Relaxed structures from a DFT study of interstitial C near the interface of SiO2 on the polar faces of 4H-SiC

They can include metastable forms and reference structures, such as a clean host or a free molecule. Learned potentials proposed many of the starting structures, and made any amorphous part.

A periodic cell (C183H16O126Si240, charge -1, net moment 1 μB), relaxed in HSE06:
565
Lattice="10.6704 11.089 0 -11.524 11.089 0 -0.8096 0.6209 25.9901" pbc="T T T"
C 4.062 4.634 0.512
C 3.633 15.723 0.517
C -7.93 7.625 0.638
C 3.168 7.624 0.639
C 0.971 5.3 0.735
C -4.943 6.863 0.714
C 6.157 6.865 0.715
C -2.825 9.032 0.71
C 8.278 9.031 0.722
C -3.56 12.137 0.743
C 7.538 12.138 0.746
C -6.585 12.722 0.656
C 4.51 12.722 0.658
C 0.542 16.391 0.733
C 1.889 2.382 0.773
C -1.081 3.052 0.805
C -1.912 6.068 0.813
C 0.183 8.29 0.815
C -5.791 9.817 0.79
C 5.306 9.817 0.793
C -8.777 10.563 0.772
C 2.319 10.561 0.771
C -0.672 11.204 0.777
C 10.427 11.203 0.782
C 1.461 13.471 0.772
C -1.509 14.142 0.801
C -4.491 14.981 0.791
C 6.606 14.98 0.791
C -2.34 17.158 0.817
C -0.243 19.38 0.818
Si 2.752 5.852 1.181
Si -7.894 13.986 1.242
Si 3.202 13.986 1.244
Si 2.324 16.941 1.181
Si -6.222 8.087 1.341
Si 4.875 8.087 1.344
Si -4.063 10.328 1.28
Si 7.034 10.328 1.283
Si -5.788 16.22 1.304
Si 5.309 16.219 1.305
Si 0.608 3.58 1.4
Si -2.36 4.321 1.401
Si -0.226 6.585 1.446
Si -3.244 7.322 1.356
Si 1.895 8.819 1.354
Si -1.116 9.501 1.385
Si -7.061 11.044 1.371
Si 4.035 11.044 1.372
Si -10.063 11.752 1.395
Si 1.033 11.751 1.391
Si -4.926 13.266 1.363
Si 6.17 13.265 1.365
Si 0.181 14.669 1.396
Si -2.787 15.41 1.401
Si -0.653 17.675 1.447
Si -3.67 18.412 1.363
Si 1.469 19.909 1.354
Si -1.54 20.59 1.393
Si -1.89 12.455 1.508
Si 9.207 12.455 1.512
C 2.75 5.843 3.131
C 2.322 16.932 3.13
C -3.223 7.319 3.237
C -6.221 8.073 3.222
C 4.875 8.073 3.225
C 1.904 8.806 3.24
C -4.064 10.314 3.196
C 7.032 10.314 3.2
C -7.063 11.037 3.248
C 4.034 11.037 3.249
C -4.931 13.241 3.244
C 6.166 13.241 3.247
C -7.904 13.988 3.168
C 3.193 13.987 3.168
C -5.798 16.202 3.202
C 5.299 16.201 3.202
C -3.65 18.409 3.242
C 1.477 19.896 3.239
C 0.619 3.609 3.274
C -2.363 4.358 3.271
C -0.222 6.572 3.296
C -1.099 9.521 3.264
C -10.056 11.758 3.271
C 1.041 11.757 3.268
C -1.923 12.477 3.34
C 9.174 12.477 3.344
C 0.192 14.698 3.27
C -2.79 15.447 3.27
C -0.65 17.662 3.297
C -1.525 20.612 3.27
Si 2.341 4.126 3.829
Si 4.446 6.343 3.83
Si -4.507 8.572 3.838
Si 6.588 8.573 3.843
Si -6.216 14.478 3.849
Si 1.914 15.215 3.826
Si 4.02 17.431 3.828
Si 0.209 1.896 3.93
Si -0.654 4.845 3.899
Si -3.662 5.595 3.859
Si 1.496 7.072 3.857
Si -1.518 7.804 3.892
Si -7.492 9.308 3.87
Si 3.604 9.308 3.873
Si 0.617 10.026 3.886
Si -2.373 10.751 3.903
Si 8.723 10.751 3.908
Si -5.354 11.519 3.866
Si 5.742 11.519 3.87
Si -8.34 12.269 3.863
Si 2.757 12.268 3.863
Si -0.217 12.985 3.926
Si -3.227 13.723 3.895
Si 7.869 13.723 3.898
Si 4.881 14.477 3.85
Si -1.08 15.934 3.897
Si -4.089 16.685 3.86
Si 1.069 18.162 3.856
Si -1.945 18.894 3.895
Si 0.191 21.116 3.888
C 2.341 4.127 5.737
C -3.659 5.596 5.747
C 4.449 6.346 5.731
C 1.491 7.074 5.75
C -4.51 8.566 5.734
C 6.585 8.568 5.739
C -6.215 14.472 5.745
C 4.883 14.47 5.746
C 1.915 15.215 5.733
C -4.087 16.687 5.747
C 4.024 17.433 5.727
C 1.065 18.163 5.748
C 0.198 1.898 5.801
C -0.658 4.85 5.774
C -1.516 7.807 5.771
C -7.493 9.305 5.761
C 3.603 9.306 5.764
C 0.618 10.029 5.776
C -2.376 10.754 5.779
C 8.719 10.755 5.785
C -5.357 11.507 5.754
C 5.739 11.507 5.758
C -8.343 12.264 5.762
C 2.755 12.262 5.762
C -0.228 12.986 5.795
C -3.231 13.722 5.77
C 7.866 13.721 5.775
C -1.084 15.939 5.771
C -1.944 18.898 5.773
C 0.192 21.12 5.778
Si 0.638 3.63 6.385
Si -2.374 4.362 6.377
Si 2.76 5.846 6.388
Si -0.219 6.579 6.375
Si -3.236 7.328 6.363
Si -6.215 8.067 6.371
Si 4.88 8.069 6.378
Si 1.904 8.798 6.394
Si -1.09 9.531 6.4
Si -4.085 10.278 6.396
Si 7.01 10.278 6.403
Si -7.063 11.027 6.392
Si 4.033 11.027 6.397
Si -10.045 11.758 6.407
Si 1.053 11.757 6.406
Si -1.948 12.484 6.384
Si 9.148 12.485 6.391
Si -4.942 13.227 6.378
Si 6.154 13.227 6.384
Si -7.914 13.983 6.39
Si 3.184 13.982 6.39
Si 0.212 14.718 6.38
Si -2.8 15.452 6.372
Si -5.799 16.202 6.363
Si 5.299 16.2 6.363
Si 2.335 16.933 6.383
Si -0.646 17.669 6.37
Si -3.665 18.418 6.365
Si 1.479 19.888 6.391
Si -1.517 20.622 6.403
C -2.371 4.358 8.25
C -0.215 6.584 8.247
C -3.24 7.333 8.234
C -1.951 12.481 8.249
C -2.798 15.45 8.244
C -5.803 16.205 8.242
C 5.294 16.201 8.242
C -0.643 17.675 8.24
C -3.669 18.425 8.236
C 0.641 3.63 8.259
C 2.755 5.845 8.283
C -6.214 8.065 8.261
C 4.88 8.067 8.27
C -9.193 8.799 8.277
C 1.903 8.797 8.28
C -1.09 9.535 8.278
C -4.088 10.281 8.281
C 7.007 10.282 8.291
C -7.066 11.023 8.284
C 4.03 11.023 8.289
C -10.048 11.761 8.293
C 1.05 11.759 8.289
C 9.145 12.482 8.259
C -4.948 13.217 8.255
C 6.148 13.215 8.263
C -7.914 13.977 8.285
C 3.184 13.975 8.284
C 0.216 14.72 8.252
C 2.332 16.932 8.274
C -1.517 20.627 8.282
Si -1.938 6.116 8.825
Si -1.488 14.196 8.841
Si -4.537 14.949 8.832
Si 6.559 14.947 8.838
Si -2.366 17.207 8.821
Si -1.061 3.107 8.851
Si 1.049 5.348 8.915
Si -4.938 6.831 8.888
Si -7.911 7.566 8.915
Si 3.182 7.569 8.927
Si 0.195 8.303 8.906
Si -2.805 9.047 8.901
Si -5.793 9.784 8.919
Si 5.301 9.787 8.933
Si -8.768 10.524 8.916
Si 2.329 10.522 8.921
Si -11.766 11.269 8.909
Si -0.669 11.267 8.905
Si -3.653 12.008 8.912
Si 7.442 12.009 8.921
Si -6.644 12.742 8.94
Si -9.617 13.492 8.927
Si 1.481 13.491 8.924
Si -7.495 15.7 8.921
Si 3.601 15.695 8.922
Si 0.624 16.44 8.902
Si -5.366 17.924 8.893
Si -0.232 19.393 8.899
Si -3.233 20.137 8.906
Si 4.448 12.741 8.95
C -1.049 3.094 10.707
C -1.94 6.12 10.669
C -1.477 14.186 10.693
C -4.548 14.938 10.677
C 6.549 14.935 10.684
C -2.367 17.214 10.664
C 1.047 5.343 10.82
C -4.939 6.828 10.779
C -7.909 7.568 10.815
C 3.183 7.571 10.832
C 0.189 8.296 10.791
C -2.809 9.044 10.788
C -5.795 9.783 10.817
C 5.299 9.787 10.836
C -8.774 10.526 10.8
C 2.324 10.52 10.8
C -11.771 11.277 10.796
C -0.676 11.274 10.784
C -3.651 12.012 10.813
C 7.444 12.013 10.827
C -9.62 13.5 10.828
C 1.475 13.499 10.819
C -7.492 15.7 10.823
C 3.603 15.692 10.825
C 0.623 16.443 10.797
C -5.366 17.923 10.786
C -0.237 19.389 10.784
C -3.235 20.137 10.796
C -6.648 12.739 10.863
C 4.443 12.737 10.877
Si -2.372 4.355 11.09
Si -2.797 15.444 11.081
Si -5.336 5.09 11.389
Si -0.264 6.564 11.399
Si -3.222 7.299 11.382
Si -9.204 8.8 11.415
Si 1.885 8.806 11.441
Si -1.091 9.546 11.394
Si -4.084 10.28 11.43
Si 7.011 10.281 11.445
Si -10.057 11.766 11.406
Si 1.04 11.76 11.401
Si -1.94 12.516 11.447
Si -4.919 13.252 11.445
Si 0.173 14.724 11.432
Si -5.757 16.183 11.387
Si -0.688 17.653 11.387
Si -3.648 18.389 11.386
Si -1.516 20.634 11.392
Si -1.517 1.427 11.455
Si 0.598 3.623 11.457
Si 2.758 5.846 11.462
Si -6.202 8.059 11.46
Si 4.891 8.064 11.478
Si -7.079 10.998 11.478
Si 4.005 11 11.508
Si 6.168 13.253 11.456
Si -7.926 13.991 11.498
Si 3.158 13.982 11.522
Si 2.332 16.932 11.45
C -2.366 4.335 12.812
C -2.795 15.429 12.801
C 1.035 11.76 13.229
C -5.29 5.075 13.265
C -0.295 6.531 13.294
C -3.205 7.265 13.27
C -9.224 8.796 13.287
C 1.856 8.806 13.319
C -1.095 9.558 13.252
C -4.089 10.278 13.308
C 7.011 10.28 13.329
C -10.053 11.767 13.261
C 0.132 14.747 13.342
C -5.711 16.169 13.262
C -0.717 17.625 13.282
C -3.63 18.358 13.277
C -1.514 20.65 13.257
C -1.522 1.453 13.427
C 0.557 3.625 13.407
C 2.776 5.859 13.365
C -6.186 8.051 13.396
C 4.908 8.056 13.42
C -7.082 10.978 13.399
C 3.997 10.982 13.431
C -1.94 12.546 13.405
C -4.902 13.264 13.37
C 6.182 13.265 13.382
C 2.351 16.948 13.351
C -7.943 14.008 13.454
C 3.133 13.998 13.486
Si -0.913 4.794 13.84
Si -3.47 5.435 13.784
Si -1.512 7.821 13.835
Si -1.332 15.88 13.818
Si -3.888 16.522 13.785
Si -1.933 18.902 13.831
Si -2.755 2.881 13.871
Si -6.551 6.293 13.917
Si 4.552 6.295 13.927
Si 1.408 7.077 13.905
Si -4.441 8.524 13.947
Si -10.484 10.045 13.877
Si 0.588 10.08 13.923
Si -2.377 10.78 13.909
Si 8.72 10.775 13.925
Si -0.178 12.996 13.939
Si -3.159 13.966 13.863
Si -6.171 14.498 13.949
Si 0.989 18.158 13.886
Si 0.217 1.872 13.99
Si 2.244 4.191 14.037
Si 6.657 8.526 13.962
Si -7.545 9.211 14.029
Si -5.355 11.516 13.96
Si 5.722 11.517 13.97
Si -8.365 12.235 13.956
Si 4.899 14.496 13.963
Si 1.8 15.281 14.037
Si 3.533 9.22 14.065
Si 2.668 12.214 14.051
C -2.387 4.407 15.126
C -2.798 15.493 15.115
H 0.828 18.237 15.333
H 1.24 7.117 15.353
O -6.309 6.156 15.546
O -1.578 7.938 15.463
O -10.427 10.211 15.521
O 0.539 10.265 15.542
O -2.432 10.501 15.524
O 0.156 12.976 15.51
O -1.978 19.029 15.46
O 0.421 1.651 15.649
O 4.809 6.139 15.55
O -4.126 8.539 15.576
O 7.002 8.557 15.59
O -7.768 8.93 15.648
O 8.741 10.51 15.554
O -5.461 11.527 15.576
O 5.652 11.534 15.585
O 2.4 12.031 15.631
O -8.575 12.117 15.586
O -5.992 14.7 15.576
O 5.09 14.717 15.59
O 1.544 15.611 15.646
O 1.998 4.445 15.656
O 3.303 8.911 15.676
Si -2.63 9 16.106
Si -3.025 20.087 16.116
H -2.405 4.449 16.211
Si -9.997 11.63 16.21
H -2.803 15.521 16.201
Si 0.848 11.68 16.394
Si -6.323 15.977 16.511
Si 4.75 15.997 16.516
H -0.686 1.755 17.104
Si 2.422 5.096 17.085
O 2.486 6.7 17.063
Si -8.016 8.237 17.109
Si 3.068 8.216 17.138
Si -5.27 11.821 17.141
Si 5.81 11.834 17.147
Si 1.963 16.223 17.089
O 2.004 17.84 17.093
O -0.682 11.674 17.305
O -3.999 12.783 17.321
O 7.053 12.85 17.316
O -7.626 15.61 17.392
O 3.441 15.655 17.395
H -0.518 13.703 17.649
O -5.239 16.34 17.645
O -4.837 5.259 17.658
O -2.378 8.936 17.672
O -6.588 12.571 17.736
O -2.734 20.023 17.679
O -6.562 8.16 17.798
O 4.535 8.197 17.811
O -9.873 11.491 17.811
O 4.499 12.561 17.757
C -1.149 12.824 17.758
O -5.05 10.379 17.856
O 6.093 10.398 17.854
O 1.628 11.426 17.873
O -1.06 1.551 17.97
O -9.001 9.102 18.061
O 2.049 8.94 18.155
O 1.53 4.561 18.324
Si -2.805 13.197 18.349
O 1.091 15.682 18.343
Si 8.191 13.248 18.384
O -2.374 3.782 18.499
O -2.789 14.834 18.535
Si -5.523 9.048 18.643
Si 5.611 9.058 18.63
O -2.145 6.482 18.717
O -2.541 17.545 18.692
Si -2.703 7.993 18.93
Si -9.611 10.322 18.93
Si -3.105 19.05 18.91
Si 1.575 10.264 18.976
O -4.715 19.125 18.989
O -4.314 8.066 19.069
Si -6.939 13.305 19.138
Si 4.135 13.282 19.158
Si -5.625 16.124 19.243
Si -5.216 5.011 19.254
O -8.506 13.679 19.282
O 2.59 13.715 19.312
O 5.074 14.548 19.439
O -6.031 14.579 19.443
Si -2.395 5.071 19.48
Si -2.807 16.141 19.477
Si 1.912 3.694 19.65
O 0.129 10.057 19.685
O -3.308 12.487 19.745
Si 1.483 14.813 19.67
H -6.673 17.031 19.702
H 4.405 16.995 19.733
O -0.347 21.103 19.653
O 7.751 12.566 19.786
O -6.247 9.534 19.99
O 4.985 9.546 20.022
O -3.868 5.216 20.131
O -4.282 16.327 20.121
O 0.556 2.994 20.191
O -2.013 8.616 20.235
O -8.581 10.669 20.154
O 0.136 14.104 20.221
O -2.461 19.664 20.246
O 2.579 10.499 20.258
O -6.537 12.237 20.271
O 4.521 12.216 20.3
O -1.298 4.836 20.638
Si 4.118 10.712 20.701
Si -7.03 10.76 20.66
O -1.721 15.946 20.652
Si -0.964 9.701 20.805
Si -1.43 20.768 20.801
O 2.455 4.647 20.875
O 2.02 15.768 20.895
Si -0.492 3.589 21.284
O -1.818 10.972 21.334
O 9.243 10.964 21.293
Si -2.829 12.238 21.255
Si 8.262 12.254 21.277
Si -0.932 14.688 21.298
O -1.522 2.446 21.737
O -1.981 13.549 21.722
O 1.071 6.687 21.764
O 0.628 17.792 21.777
O -0.229 9.001 22.073
O -0.669 20.105 22.07
Si 1.673 5.237 22.17
O -6.57 10.682 22.214
O -4.159 12.02 22.189
O 6.953 12.041 22.226
Si 1.227 16.341 22.19
O 4.587 10.651 22.252
O 0.431 4.21 22.483
O -0.013 15.312 22.504
Si 0.208 7.625 22.759
Si -0.235 18.73 22.769
Si -5.458 11.531 23.049
Si 5.658 11.539 23.085
O -1.111 6.779 23.22
O -1.554 17.888 23.228
O 2.549 5.486 23.509
O 2.103 16.595 23.529
O -6.289 12.659 23.831
O 4.805 12.667 23.838
O -2.262 4.46 24.13
O 1.153 7.906 24.052
O -2.695 15.555 24.13
O 0.713 19.021 24.056
O -7.382 14.791 24.249
O 3.688 14.791 24.243
O -1.342 2.03 24.344
O -6.022 5.996 24.33
O -7.166 8.185 24.288
O 3.935 8.187 24.291
O -4.424 8.25 24.306
O -4.923 10.658 24.289
O 6.197 10.689 24.337
O -1.768 13.125 24.338
O -6.441 17.09 24.329
O -4.853 19.355 24.305
O -8.712 10.121 24.354
O 2.375 10.113 24.351
O -2.381 10.378 24.362
O -11.09 11.263 24.353
O 0.002 11.258 24.353
O -8.884 12.675 24.383
O 2.21 12.668 24.383
O -2.794 21.457 24.367
Si -1.498 5.874 24.491
Si -1.935 16.97 24.493
Si -7.834 16.264 24.617
Si 3.252 16.265 24.622
Si -5.782 7.518 24.838
Si 5.319 7.523 24.84
Si -8.66 8.567 24.78
Si 2.438 8.56 24.779
Si -3.782 9.679 24.846
Si -7.427 13.291 24.759
Si 3.66 13.293 24.761
Si 7.326 9.68 24.861
Si -9.59 11.33 24.921
Si 1.501 11.323 24.919
Si -1.464 11.633 24.905
Si 9.639 11.63 24.911
Si -2.299 3.123 25.073
Si -2.727 14.214 25.069
O -0.095 5.661 25.315
O -0.529 16.76 25.313
O -2.535 6.765 25.371
O -4.077 13.237 25.358
O 7.018 13.242 25.363
O -2.973 17.856 25.375
H 0.994 3.011 25.67
H -0.645 8.865 25.711
H -6.63 10.45 25.687
H 4.465 10.448 25.691
H 0.57 14.1 25.668
H -5.271 15.589 25.687
H 5.825 15.587 25.688
H -1.075 19.957 25.714
